Relaxed crystal structures

Y2Si2O7 (C2/m), relaxed in PBE:
{"group": "C2/m", "cell": {"a": 6.917, "b": 9.065, "c": 4.78, "beta": 101.98}, "sites": [["Y", "4g", 0, 0.3075, 0], ["Si", "4i", 0.2176, 0, 0.411], ["O", "2c", 0, 0, 0.5], ["O", "4i", 0.3806, 0, 0.7135], ["O", "8j", 0.2347, 0.1491, 0.2204]]}

Y2Zr4O11 (Cm), relaxed in PBE:
{"group": "Cm", "cell": {"a": 6.391, "b": 11.003, "c": 6.359, "beta": 109.37}, "sites": [["Zr", "2a", 0.991, 0, 0.972], ["Zr", "2a", 0.5272, 0, 0.5059], ["Zr", "4b", 0.9786, 0.1871, 0.5015], ["Y", "4b", -0.0097, 0.3366, 0.0023], ["O", "2a", 0.6297, 0, 0.8559], ["O", "4b", 0.1081, 0.1788, 0.8561], ["O", "4b", 0.1261, 0.3365, 0.3878], ["O", "2a", 0.8977, 0, 0.607], ["O", "2a", 0.3335, 0, 0.1472], ["O", "4b", 0.3307, 0.1456, 0.5733], ["O", "4b", 0.9119, 0.1404, 0.1641]]}

Y2Hf2Zr3O13 (P1), relaxed in PBE:
{"group": "P1", "cell": {"a": 6.274, "b": 6.443, "c": 6.348, "alpha": 100.88, "beta": 99.89, "gamma": 99.07}, "sites": [["Hf", "1a", 0.982, 0.982, 0.982], ["Zr", "1a", 0.1517, 0.2831, 0.6127], ["Zr", "1a", 0.6189, 0.1382, 0.2883], ["Hf", "1a", 0.2882, 0.6127, 0.1475], ["Zr", "1a", 0.8594, 0.6707, 0.4432], ["Y", "1a", 0.4278, 0.8558, 0.6991], ["Y", "1a", 0.7021, 0.4266, 0.873], ["O", "1a", 0.7564, 0.7391, 0.7471], ["O", "1a", 0.953, 0.104, 0.3025], ["O", "1a", 0.3064, 0.9315, 0.0765], ["O", "1a", 0.0826, 0.3054, 0.9442], ["O", "1a", 0.57, 0.4363, 0.2141], ["O", "1a", 0.1911, 0.5627, 0.4396], ["O", "1a", 0.4402, 0.1889, 0.5618], ["O", "1a", 0.58, 0.8299, 0.3734], ["O", "1a", 0.3798, 0.5559, 0.844], ["O", "1a", 0.8414, 0.3855, 0.562], ["O", "1a", 0.9557, 0.6869, 0.1288], ["O", "1a", 0.0854, 0.9507, 0.6585], ["O", "1a", 0.6751, 0.0969, 0.96]]}
